Relaxed structures from a DFT study of the (33-67)[1-100] symmetric tilt grain boundary in hcp Ru

They can include metastable forms and reference structures, such as a clean host or a free molecule. Learned potentials proposed many of the starting structures, and made any amorphous part.

One form of the boundary (Ru148), relaxed in r2SCAN:
148
Lattice="4.6836 0 0 -2.3418 15.9085 0 0 0 27.3574" pbc="T T T"
Ru -1.567 15.058 0.242
Ru -0.769 12.579 0.476
Ru 3.13 10.051 0.602
Ru -0.777 7.495 0.683
Ru 3.104 4.935 0.793
Ru 3.907 2.416 1.004
Ru 0.765 15.849 1.29
Ru 1.574 13.393 1.605
Ru 0.8 10.878 1.733
Ru 1.553 8.322 1.808
Ru 0.776 5.766 1.88
Ru 1.554 3.223 2.057
Ru 0.75 0.714 2.364
Ru -0.751 14.184 2.707
Ru -1.543 11.676 2.831
Ru 3.11 6.584 2.947
Ru -0.777 9.138 2.894
Ru 3.913 4.039 3.062
Ru 3.083 1.463 3.42
Ru 1.606 14.962 3.905
Ru 0.792 12.466 4.002
Ru 0.759 7.382 4.101
Ru 1.586 9.925 4.061
Ru 1.557 4.841 4.16
Ru 0.719 2.299 4.459
Ru -0.722 15.785 5.037
Ru -0.759 10.682 5.128
Ru -1.53 13.246 5.109
Ru 3.061 3.105 5.239
Ru -0.801 5.624 5.166
Ru 3.11 8.135 5.151
Ru 4.047 0.671 6.389
Ru 0.714 3.922 6.389
Ru 1.555 6.385 6.389
Ru 0.767 8.912 6.389
Ru 1.593 11.474 6.389
Ru 0.829 14.07 6.389
Ru 3.061 3.105 7.539
Ru -0.801 5.624 7.612
Ru 3.11 8.135 7.627
Ru -0.759 10.682 7.65
Ru -1.53 13.246 7.669
Ru -0.722 15.785 7.741
Ru 0.719 2.299 8.32
Ru 1.557 4.841 8.618
Ru 0.759 7.382 8.677
Ru 1.586 9.925 8.717
Ru 0.792 12.466 8.777
Ru 1.606 14.962 8.874
Ru 3.083 1.463 9.358
Ru 3.913 4.039 9.717
Ru 3.11 6.584 9.831
Ru -0.777 9.138 9.884
Ru -1.543 11.676 9.947
Ru -0.751 14.184 10.071
Ru 0.75 0.714 10.414
Ru 1.554 3.223 10.721
Ru 0.776 5.766 10.898
Ru 1.553 8.322 10.97
Ru 0.8 10.878 11.045
Ru 1.574 13.393 11.173
Ru 0.765 15.849 11.488
Ru 3.907 2.416 11.774
Ru 3.104 4.935 11.986
Ru -0.777 7.495 12.095
Ru 3.13 10.051 12.176
Ru -0.769 12.579 12.302
Ru -1.567 15.058 12.536
Ru 1.558 1.629 12.833
Ru 0.772 4.133 13.065
Ru 1.554 6.678 13.187
Ru 0.787 9.23 13.27
Ru 1.569 11.775 13.392
Ru 0.784 14.28 13.624
Ru 3.909 0.85 13.921
Ru 3.11 3.329 14.154
Ru -0.788 5.858 14.281
Ru 3.119 8.414 14.362
Ru -0.762 10.973 14.471
Ru -1.565 13.492 14.683
Ru 1.577 0.06 14.969
Ru 0.768 2.516 15.284
Ru 1.542 5.03 15.412
Ru 0.788 7.587 15.487
Ru 1.566 10.142 15.559
Ru 0.788 12.685 15.736
Ru 1.591 15.195 16.043
Ru 3.093 1.724 16.386
Ru 3.885 4.232 16.51
Ru 3.118 6.771 16.573
Ru -0.768 9.325 16.625
Ru -1.571 11.87 16.74
Ru -0.741 14.446 17.099
Ru 0.736 0.947 17.583
Ru 1.55 3.443 17.68
Ru 0.755 5.983 17.74
Ru 1.583 8.526 17.78
Ru 0.785 11.067 17.839
Ru 1.623 13.61 18.137
Ru 3.064 0.124 18.716
Ru 3.872 2.663 18.788
Ru 3.101 5.226 18.807
Ru -0.768 7.773 18.83
Ru 3.143 10.285 18.845
Ru -0.719 12.804 18.918
Ru 1.513 1.838 20.068
Ru 0.748 4.435 20.068
Ru 1.575 6.997 20.068
Ru 0.787 9.524 20.068
Ru 1.628 11.987 20.068
Ru -1.705 15.237 20.068
Ru -0.719 12.804 21.218
Ru 3.872 2.663 21.348
Ru 3.101 5.226 21.329
Ru -0.768 7.773 21.305
Ru 3.143 10.285 21.291
Ru 3.064 0.124 21.42
Ru 1.623 13.61 21.998
Ru 0.785 11.067 22.296
Ru 0.755 5.983 22.395
Ru 1.583 8.526 22.356
Ru 1.55 3.443 22.455
Ru 0.736 0.947 22.552
Ru -0.741 14.446 23.037
Ru -1.571 11.87 23.395
Ru -0.768 9.325 23.51
Ru 3.885 4.232 23.625
Ru 3.118 6.771 23.563
Ru 3.093 1.724 23.749
Ru 1.591 15.195 24.093
Ru 0.788 12.685 24.4
Ru 0.788 7.587 24.649
Ru 1.566 10.142 24.577
Ru 1.542 5.03 24.723
Ru 0.768 2.516 24.852
Ru 1.577 0.06 25.167
Ru -1.565 13.492 25.453
Ru -0.762 10.973 25.664
Ru 3.119 8.414 25.773
Ru -0.788 5.858 25.855
Ru 3.11 3.329 25.981
Ru 3.909 0.85 26.215
Ru 0.784 14.28 26.512
Ru 1.569 11.775 26.743
Ru 1.554 6.678 26.948
Ru 0.787 9.23 26.866
Ru 0.772 4.133 27.071
Ru 1.558 1.629 27.302

One form of the boundary (Ru150), relaxed in r2SCAN:
150
Lattice="4.6836 0 0 -2.3418 15.9085 0 0 0 27.6627" pbc="T T T"
Ru -0.388 3.802 0.087
Ru 0.385 1.256 0.227
Ru 1.957 14.652 0.292
Ru 2.73 12.106 0.432
Ru 1.948 9.599 0.654
Ru 2.744 7.092 0.932
Ru 1.952 4.593 1.173
Ru 2.731 2.087 1.323
Ru -0.393 15.451 1.41
Ru 0.397 12.936 1.499
Ru -0.4 10.386 1.717
Ru 0.401 7.892 1.989
Ru -0.395 5.415 2.303
Ru 4.302 0.386 2.541
Ru 0.384 2.906 2.465
Ru -1.964 13.745 2.61
Ru 1.944 11.209 2.762
Ru 2.758 8.639 3.062
Ru 1.945 6.174 3.331
Ru 1.952 1.181 3.643
Ru 2.732 3.7 3.559
Ru 0.388 14.574 3.691
Ru -0.412 12.036 3.77
Ru 0.393 9.509 4.046
Ru -0.414 6.987 4.599
Ru 0.407 4.497 4.736
Ru 4.28 1.975 4.82
Ru 1.931 12.835 4.903
Ru -1.943 15.356 4.862
Ru 2.791 10.259 5.078
Ru 1.943 7.734 5.456
Ru 2.74 0.198 5.925
Ru 1.939 2.734 5.9
Ru 2.74 5.263 5.875
Ru -0.412 13.616 5.94
Ru 0.356 11.144 5.972
Ru 0.408 0.96 7.175
Ru -0.392 3.499 7.175
Ru 0.408 6.043 7.175
Ru -0.583 8.411 7.175
Ru 1.74 9.478 7.175
Ru 2.749 11.883 7.175
Ru 1.931 14.348 7.175
Ru 2.74 0.198 8.425
Ru 0.356 11.144 8.378
Ru -0.412 13.616 8.411
Ru 1.939 2.734 8.45
Ru 2.74 5.263 8.476
Ru 1.943 7.734 8.895
Ru 2.791 10.259 9.273
Ru 1.931 12.835 9.448
Ru 4.28 1.975 9.53
Ru -1.943 15.356 9.489
Ru 0.407 4.497 9.615
Ru -0.414 6.987 9.751
Ru 0.393 9.509 10.305
Ru -0.412 12.036 10.58
Ru 1.952 1.181 10.708
Ru 0.388 14.574 10.659
Ru 2.732 3.7 10.792
Ru 1.945 6.174 11.02
Ru 2.758 8.639 11.289
Ru 1.944 11.209 11.589
Ru -1.964 13.745 11.74
Ru 4.302 0.386 11.809
Ru 0.384 2.906 11.886
Ru -0.395 5.415 12.048
Ru 0.401 7.892 12.362
Ru -0.4 10.386 12.634
Ru 0.397 12.936 12.852
Ru -0.393 15.451 12.941
Ru 2.731 2.087 13.028
Ru 1.952 4.593 13.177
Ru 2.744 7.092 13.419
Ru 1.948 9.599 13.696
Ru 2.73 12.106 13.919
Ru 0.385 1.256 14.123
Ru 1.957 14.652 14.059
Ru -0.388 3.802 14.263
Ru 0.393 6.309 14.486
Ru -0.402 8.816 14.763
Ru 0.39 11.316 15.005
Ru 2.735 0.458 15.241
Ru -0.39 13.821 15.154
Ru 1.945 2.972 15.33
Ru 2.741 5.523 15.548
Ru 1.941 8.017 15.82
Ru 2.737 10.493 16.134
Ru 1.958 13.002 16.296
Ru 4.306 2.164 16.442
Ru -1.96 15.523 16.373
Ru 0.397 4.7 16.593
Ru -0.416 7.269 16.893
Ru 0.396 9.735 17.162
Ru -0.391 12.209 17.39
Ru 1.954 1.334 17.523
Ru 0.39 14.728 17.474
Ru 2.754 3.872 17.602
Ru 1.949 6.4 17.877
Ru 2.756 8.921 18.431
Ru 1.935 11.412 18.567
Ru 4.285 0.553 18.693
Ru 0.411 3.073 18.734
Ru -1.938 13.934 18.652
Ru -0.449 5.65 18.909
Ru 0.399 8.175 19.287
Ru -0.398 10.646 19.706
Ru 0.403 13.175 19.731
Ru 2.754 2.292 19.771
Ru 1.985 4.765 19.804
Ru -0.398 15.71 19.757
Ru 0.411 1.56 21.007
Ru -0.407 4.025 21.007
Ru 0.602 6.431 21.007
Ru 2.925 7.497 21.007
Ru 1.934 9.865 21.007
Ru 2.734 12.409 21.007
Ru 1.934 14.948 21.007
Ru 2.754 2.292 22.242
Ru 1.985 4.765 22.21
Ru -0.398 10.646 22.307
Ru 0.403 13.175 22.282
Ru -0.398 15.71 22.257
Ru 0.399 8.175 22.726
Ru -0.449 5.65 23.104
Ru 4.285 0.553 23.32
Ru 0.411 3.073 23.279
Ru 1.935 11.412 23.446
Ru -1.938 13.934 23.362
Ru 2.756 8.921 23.582
Ru 1.949 6.4 24.136
Ru 2.754 3.872 24.411
Ru 1.954 1.334 24.491
Ru 0.39 14.728 24.539
Ru -0.391 12.209 24.623
Ru 0.396 9.735 24.851
Ru -0.416 7.269 25.12
Ru 0.397 4.7 25.42
Ru 4.306 2.164 25.572
Ru -1.96 15.523 25.641
Ru 1.958 13.002 25.717
Ru 2.737 10.493 25.879
Ru 1.941 8.017 26.193
Ru 2.741 5.523 26.465
Ru 1.945 2.972 26.683
Ru 2.735 0.458 26.772
Ru -0.39 13.821 26.859
Ru 0.39 11.316 27.009
Ru -0.402 8.816 27.25
Ru 0.393 6.309 27.527

One form of the boundary (Ru140), relaxed in r2SCAN:
140
Lattice="4.6836 0 0 -2.3418 15.9085 0 0 0 25.8726" pbc="T T T"
Ru 1.485 3.376 0.027
Ru 0.716 0.886 0.142
Ru -0.861 14.297 0.243
Ru -1.646 11.801 0.4
Ru -0.862 9.256 0.636
Ru 3.022 6.713 0.872
Ru 3.824 4.18 1.094
Ru 3.059 1.67 1.251
Ru 1.483 15.092 1.344
Ru 0.696 12.584 1.461
Ru 1.479 10.075 1.651
Ru 0.682 7.506 1.928
Ru 1.479 4.987 2.202
Ru 0.706 2.498 2.405
Ru 1.484 0.01 2.51
Ru -1.629 13.422 2.576
Ru -0.865 10.863 2.736
Ru 3.011 8.319 2.952
Ru 3.827 5.761 3.24
Ru 3.047 3.277 3.481
Ru 3.833 0.803 3.622
Ru 0.716 14.213 3.685
Ru 1.486 11.71 3.765
Ru 0.676 9.144 3.993
Ru 1.461 6.645 4.297
Ru 0.667 4.095 4.702
Ru 1.513 1.597 4.81
Ru -0.852 12.492 4.897
Ru -1.627 15.006 4.871
Ru 2.983 9.968 5.027
Ru -0.854 7.383 5.255
Ru 3.019 4.877 5.636
Ru 3.855 2.356 5.944
Ru 0.721 15.748 5.942
Ru 0.667 10.794 5.998
Ru 1.511 13.246 5.97
Ru 1.322 8.351 6.35
Ru 0.458 5.537 7.146
Ru 0.765 0.572 7.198
Ru 1.539 3.125 7.225
Ru -0.883 9.047 7.25
Ru -1.625 11.5 7.199
Ru -0.776 13.965 7.215
Ru 2.687 6.691 7.394
Ru 0.865 10.619 8.412
Ru 3.957 2.293 8.532
Ru 1.587 13.182 8.461
Ru 0.802 15.688 8.479
Ru 3.229 4.763 8.834
Ru -0.559 7.342 9.225
Ru 3.144 9.904 9.461
Ru -0.711 12.41 9.497
Ru 1.617 1.533 9.616
Ru -1.536 14.918 9.56
Ru 0.836 4.038 9.738
Ru 1.717 6.59 10.05
Ru 0.906 9.109 10.444
Ru 1.625 11.632 10.644
Ru 0.837 14.145 10.747
Ru 3.96 0.729 10.812
Ru 3.202 3.208 10.969
Ru -0.667 5.694 11.218
Ru 3.195 8.261 11.487
Ru -0.691 10.825 11.707
Ru -1.489 13.346 11.825
Ru -0.727 15.861 11.922
Ru 0.857 2.444 12.013
Ru 1.669 4.953 12.214
Ru 0.873 7.459 12.5
Ru 1.646 10.011 12.769
Ru 0.856 12.533 12.963
Ru 1.626 15.022 13.078
Ru 3.203 1.612 13.179
Ru 3.987 4.107 13.337
Ru 3.203 6.653 13.572
Ru -0.68 9.196 13.808
Ru -1.482 11.729 14.03
Ru -0.718 14.239 14.187
Ru 0.859 0.817 14.28
Ru 1.646 3.324 14.398
Ru 0.863 5.834 14.588
Ru 1.66 8.403 14.864
Ru 0.863 10.922 15.138
Ru 1.636 13.411 15.342
Ru 0.858 15.899 15.446
Ru 3.971 2.487 15.512
Ru 3.207 5.046 15.672
Ru -0.67 7.589 15.888
Ru -1.485 10.147 16.176
Ru -0.705 12.632 16.417
Ru 1.626 1.695 16.621
Ru -1.491 15.106 16.558
Ru 0.856 4.199 16.701
Ru 1.665 6.765 16.929
Ru 0.881 9.264 17.233
Ru 1.674 11.814 17.638
Ru 0.829 14.312 17.746
Ru 3.969 0.903 17.808
Ru 3.194 3.417 17.833
Ru -0.641 5.94 17.964
Ru 3.196 8.525 18.191
Ru -0.677 11.031 18.572
Ru 1.621 0.16 18.878
Ru 0.831 2.662 18.906
Ru 1.675 5.114 18.934
Ru -1.514 13.552 18.88
Ru 1.02 7.557 19.286
Ru 3.967 4.408 20.136
Ru 1.884 10.372 20.082
Ru 1.577 15.336 20.135
Ru 3.118 1.944 20.151
Ru 3.225 6.862 20.186
Ru 0.803 12.784 20.162
Ru -0.346 9.217 20.33
Ru 1.477 5.29 21.348
Ru 1.54 0.221 21.415
Ru 0.755 2.726 21.397
Ru -1.615 13.615 21.469
Ru -0.887 11.146 21.77
Ru 2.901 8.567 22.162
Ru 3.053 3.498 22.434
Ru -0.802 6.004 22.398
Ru 3.878 0.991 22.497
Ru 0.724 14.375 22.552
Ru 1.506 11.871 22.674
Ru 0.625 9.319 22.986
Ru 1.436 6.8 23.38
Ru 0.717 4.276 23.58
Ru 1.505 1.764 23.683
Ru -1.618 15.18 23.748
Ru -0.86 12.7 23.905
Ru 3.009 10.215 24.154
Ru -0.853 7.647 24.423
Ru 3.033 5.083 24.643
Ru 3.831 2.563 24.761
Ru 3.069 0.047 24.858
Ru 1.485 13.465 24.949
Ru 0.673 10.955 25.15
Ru 1.468 8.449 25.437
Ru 0.696 5.897 25.705

The cleaved cell (Ru148, net moment 0.5 μB), relaxed in r2SCAN with forces of up to 0.10 eV/Å left:
148
Lattice="4.6836 0 0 -2.3418 15.9085 0 0 0 40.3574" pbc="T T F"
Ru 3.137 3.181 6.919
Ru -0.793 5.668 7.088
Ru 3.152 8.176 7.234
Ru -0.805 10.704 7.4
Ru -1.532 13.25 7.58
Ru -0.814 15.775 7.736
Ru 0.788 2.395 7.864
Ru 1.546 4.873 7.981
Ru 0.814 7.389 8.143
Ru 1.542 9.927 8.33
Ru 0.802 12.461 8.507
Ru 1.54 14.994 8.698
Ru 3.127 1.583 8.899
Ru 3.924 4.054 9.14
Ru 3.103 6.568 9.292
Ru -0.757 9.094 9.432
Ru -1.579 11.636 9.601
Ru -0.759 14.174 9.786
Ru 0.77 0.769 9.977
Ru 1.558 3.276 10.188
Ru 0.793 5.78 10.354
Ru 1.551 8.306 10.505
Ru 0.795 10.846 10.672
Ru 1.556 13.388 10.856
Ru 0.785 15.892 11.075
Ru 3.9 2.472 11.301
Ru 3.12 4.958 11.482
Ru -0.773 7.466 11.615
Ru 3.12 10.01 11.767
Ru -0.768 12.557 11.946
Ru -1.563 15.083 12.156
Ru 1.562 1.669 12.381
Ru 0.782 4.159 12.578
Ru 1.556 6.673 12.709
Ru 0.784 9.205 12.838
Ru 1.57 11.763 13.009
Ru 0.784 14.293 13.231
Ru 3.906 0.879 13.484
Ru 3.12 3.35 13.696
Ru -0.788 5.851 13.817
Ru 3.122 8.381 13.918
Ru -0.763 10.945 14.058
Ru -1.568 13.493 14.281
Ru 1.576 0.073 14.538
Ru 0.772 2.529 14.831
Ru 1.546 5.026 14.956
Ru 0.787 7.557 15.037
Ru 1.568 10.11 15.134
Ru 0.783 12.675 15.326
Ru 1.588 15.208 15.626
Ru 3.1 1.739 15.943
Ru 3.887 4.235 16.064
Ru 3.121 6.754 16.127
Ru -0.769 9.299 16.19
Ru -1.576 11.85 16.317
Ru -0.746 14.464 16.692
Ru 0.744 0.963 17.138
Ru 1.555 3.449 17.234
Ru 0.758 5.976 17.295
Ru 1.583 8.51 17.337
Ru 0.78 11.048 17.406
Ru 1.618 13.6 17.707
Ru 3.072 0.128 18.284
Ru 3.876 2.665 18.35
Ru 3.103 5.217 18.371
Ru -0.77 7.752 18.394
Ru 3.142 10.26 18.411
Ru -0.722 12.787 18.482
Ru 1.52 1.838 19.635
Ru 0.753 4.427 19.633
Ru 1.575 6.978 19.632
Ru 0.784 9.499 19.629
Ru 1.629 11.965 19.629
Ru -1.688 15.229 19.626
Ru -0.721 12.78 20.778
Ru 3.879 2.658 20.919
Ru 3.102 5.208 20.895
Ru -0.767 7.742 20.871
Ru 3.139 10.252 20.852
Ru 3.073 0.125 20.985
Ru 1.616 13.596 21.554
Ru 1.58 8.497 21.919
Ru 0.783 11.042 21.853
Ru 1.553 3.436 22.025
Ru 0.759 5.963 21.962
Ru 0.743 0.948 22.126
Ru -0.744 14.447 22.575
Ru -1.579 11.842 22.942
Ru 3.12 6.748 23.14
Ru -0.767 9.293 23.072
Ru 3.888 4.23 23.206
Ru 3.1 1.736 23.329
Ru 1.584 15.202 23.642
Ru 0.786 12.672 23.934
Ru 1.563 10.104 24.127
Ru 0.787 7.553 24.224
Ru 1.544 5.023 24.307
Ru 0.773 2.527 24.432
Ru 1.573 0.074 24.714
Ru -1.567 13.486 24.981
Ru -0.761 10.94 25.194
Ru 3.116 8.37 25.341
Ru -0.787 5.841 25.452
Ru 3.116 3.339 25.581
Ru 3.91 0.864 25.787
Ru 0.778 14.279 26.032
Ru 1.57 11.739 26.251
Ru 0.782 9.18 26.42
Ru 1.553 6.649 26.55
Ru 0.781 4.147 26.675
Ru 1.556 1.666 26.876
Ru -1.56 15.083 27.107
Ru -0.775 12.564 27.32
Ru 3.123 10.022 27.497
Ru -0.782 7.484 27.65
Ru 3.122 4.958 27.802
Ru 3.907 2.461 27.985
Ru 0.774 15.873 28.184
Ru 1.571 13.354 28.385
Ru 0.776 10.816 28.567
Ru 1.568 8.269 28.74
Ru 0.776 5.756 28.886
Ru 1.553 3.262 29.057
Ru 0.786 0.77 29.272
Ru -0.788 14.178 29.483
Ru -1.549 11.647 29.666
Ru -0.79 9.115 29.837
Ru 3.135 6.586 30.007
Ru 3.898 4.072 30.176
Ru 3.11 1.559 30.375
Ru 1.581 14.964 30.553
Ru 0.761 12.432 30.734
Ru 1.586 9.897 30.906
Ru 0.758 7.371 31.061
Ru 1.582 4.851 31.223
Ru 0.785 2.373 31.458
Ru -0.806 15.783 31.649
Ru -1.542 13.255 31.837
Ru -0.799 10.726 32.019
Ru 3.155 8.192 32.205
Ru -0.795 5.668 32.373
Ru 3.129 3.184 32.49
Ru 3.869 0.649 32.612
Ru 0.807 14.042 32.761
Ru 1.535 11.509 32.941
Ru 0.814 8.988 33.11
Ru 1.548 6.474 33.264
Ru 0.793 3.984 33.439

The cleaved cell (Ru148, net moment 2 μB), relaxed in r2SCAN:
148
Lattice="4.6836 0 0 -2.3418 15.9085 0 0 0 40.3574" pbc="T T F"
Ru 0.731 3.904 6.477
Ru 3.161 3.216 7.45
Ru -0.743 5.67 7.633
Ru 3.141 8.147 7.847
Ru -0.798 10.702 8.008
Ru -1.536 13.243 8.195
Ru 0.783 2.368 8.415
Ru -0.823 15.77 8.362
Ru 1.588 4.883 8.601
Ru 0.822 7.409 8.771
Ru 1.545 9.93 8.944
Ru 0.802 12.457 9.125
Ru 1.536 14.991 9.319
Ru 3.138 1.575 9.506
Ru 3.919 4.055 9.712
Ru 3.118 6.57 9.921
Ru -0.754 9.094 10.046
Ru -1.577 11.628 10.212
Ru -0.762 14.167 10.403
Ru 0.766 0.757 10.613
Ru 1.565 3.265 10.809
Ru 0.789 5.766 10.972
Ru 1.558 8.3 11.119
Ru 0.794 10.841 11.288
Ru 1.555 13.382 11.473
Ru 0.781 15.888 11.691
Ru 3.905 2.467 11.891
Ru 3.129 4.958 12.092
Ru -0.771 7.47 12.234
Ru 3.122 10.006 12.385
Ru -0.769 12.549 12.56
Ru -1.562 15.079 12.772
Ru 1.562 1.666 12.992
Ru 0.784 4.153 13.189
Ru 1.559 6.667 13.324
Ru 0.785 9.195 13.453
Ru 1.573 11.755 13.622
Ru 0.782 14.292 13.852
Ru 3.909 0.878 14.098
Ru 3.125 3.348 14.301
Ru -0.785 5.848 14.428
Ru 3.121 8.38 14.538
Ru -0.762 10.942 14.673
Ru -1.566 13.489 14.893
Ru 1.578 0.072 15.157
Ru 0.776 2.526 15.444
Ru 1.548 5.022 15.568
Ru 0.789 7.555 15.651
Ru 1.568 10.109 15.75
Ru 0.785 12.672 15.94
Ru 1.591 15.205 16.235
Ru 3.103 1.737 16.554
Ru 3.89 4.232 16.674
Ru 3.123 6.75 16.74
Ru -0.766 9.295 16.807
Ru -1.574 11.848 16.934
Ru -0.744 14.454 17.298
Ru 0.747 0.956 17.759
Ru 1.556 3.444 17.85
Ru 0.759 5.972 17.908
Ru 1.583 8.507 17.952
Ru 0.78 11.048 18.021
Ru 1.623 13.599 18.321
Ru 3.074 0.124 18.892
Ru 3.878 2.663 18.963
Ru 3.105 5.215 18.984
Ru -0.77 7.749 19.006
Ru 3.142 10.26 19.025
Ru -0.72 12.789 19.097
Ru 0.752 4.428 20.249
Ru 1.575 6.978 20.245
Ru 0.783 9.498 20.243
Ru 1.628 11.964 20.244
Ru 1.519 1.841 20.251
Ru -1.686 15.232 20.282
Ru -0.723 12.777 21.392
Ru 3.878 2.662 21.532
Ru 3.101 5.211 21.507
Ru -0.768 7.744 21.483
Ru 3.138 10.252 21.465
Ru 3.075 0.131 21.587
Ru 1.61 13.598 22.165
Ru 1.578 8.498 22.533
Ru 0.781 11.042 22.465
Ru 1.553 3.443 22.642
Ru 0.758 5.967 22.576
Ru 0.741 0.958 22.747
Ru -0.744 14.461 23.175
Ru -1.583 11.845 23.556
Ru -0.769 9.295 23.687
Ru 3.886 4.235 23.819
Ru 3.119 6.751 23.754
Ru 3.099 1.742 23.942
Ru 1.58 15.206 24.253
Ru 0.781 12.675 24.542
Ru 1.563 10.105 24.738
Ru 0.786 7.557 24.838
Ru 1.543 5.026 24.921
Ru 0.77 2.531 25.044
Ru 1.572 0.076 25.329
Ru -1.57 13.491 25.588
Ru -0.763 10.943 25.807
Ru 3.115 8.372 25.958
Ru -0.788 5.844 26.068
Ru 3.115 3.343 26.193
Ru 3.908 0.869 26.398
Ru 0.777 14.279 26.645
Ru 1.566 11.747 26.856
Ru 0.779 9.186 27.03
Ru 1.552 6.654 27.163
Ru 0.781 4.154 27.293
Ru 1.555 1.672 27.489
Ru -1.562 15.091 27.719
Ru -0.778 12.572 27.925
Ru 3.118 10.027 28.106
Ru -0.784 7.474 28.271
Ru 3.118 4.957 28.418
Ru 3.906 2.465 28.589
Ru 0.773 15.875 28.792
Ru 1.567 13.36 28.992
Ru 0.771 10.814 29.177
Ru 1.562 8.278 29.347
Ru 0.782 5.766 29.507
Ru 1.55 3.271 29.684
Ru 0.788 0.783 29.892
Ru -0.788 14.18 30.092
Ru -1.555 11.654 30.271
Ru -0.794 9.114 30.452
Ru 3.123 6.584 30.622
Ru 3.911 4.069 30.794
Ru 3.105 1.567 30.969
Ru 1.58 14.958 31.158
Ru 0.756 12.43 31.337
Ru 1.579 9.901 31.502
Ru 0.759 7.368 31.673
Ru 1.547 4.878 31.891
Ru 0.804 2.385 32.065
Ru -0.799 15.782 32.259
Ru -1.544 13.26 32.448
Ru -0.815 10.725 32.636
Ru 3.138 8.192 32.806
Ru -0.796 5.688 32.917
Ru 3.153 3.159 33.034
Ru 3.879 0.655 33.188
Ru 0.802 14.04 33.371
Ru 1.526 11.524 33.545
Ru 0.79 9.002 33.704
Ru 1.559 6.489 33.88
